Relaxed crystal structures

CsCr2F6 (C2/m), relaxed in r2SCAN+U:
{"group": "C2/m", "cell": {"a": 12.601, "b": 7.277, "c": 7.497, "beta": 122.92}, "sites": [["Cs", "4i", 0.3687, 0, 0.6226], ["Cr", "2a", 0, 0, 0], ["Cr", "2c", 0, 0, 0.5], ["Cr", "4e", 0.25, 0.25, 0], ["F", "4i", 0.0441, 0, 0.2888], ["F", "4i", 0.3234, 0, 0.0708], ["F", "8j", 0.1245, 0.1851, 0.6469], ["F", "8j", 0.1236, 0.1879, 0.079]]}

CrOF2 (Cc), relaxed in r2SCAN+U:
{"group": "Cc", "cell": {"a": 8.409, "b": 4.773, "c": 7.171, "beta": 142.84}, "sites": [["Cr", "4a", 0, 0.0265, 0], ["O", "4a", 0.3067, 0.1842, 0.2413], ["F", "4a", 0.6778, 0.8141, 0.7468], ["F", "4a", -0.0068, 0.138, 0.2475]]}

Cr2OF5 (I-4m2), relaxed in r2SCAN+U:
{"group": "I-4m2", "cell": {"a": 7.035, "c": 10.252}, "sites": [["Cr", "8i", 0.2373, 0, 0.1286], ["O", "4e", 0, 0, 0.189], ["F", "4f", 0, 0.5, 0.9278], ["F", "8g", 0.1903, 0.1903, 0], ["F", "8h", 0.3054, 0.8054, 0.25]]}

LiCr2F6 (Pc), relaxed in r2SCAN+U:
{"group": "Pn", "cell": {"a": 4.65, "b": 4.665, "c": 9.382, "beta": 92}, "sites": [["Li", "2a", 0, 0.2672, 0], ["Cr", "2a", -0.0098, 0.2447, 0.3288], ["Cr", "2a", -0.0096, 0.2366, 0.6646], ["F", "2a", 0.2017, 0.4802, 0.1559], ["F", "2a", 0.7878, 0.0568, 0.1647], ["F", "2a", 0.1771, 0.4214, 0.5058], ["F", "2a", 0.7906, 0.029, 0.5194], ["F", "2a", 0.1886, 0.443, 0.8205], ["F", "2a", 0.8044, 0.0553, 0.8236]]}
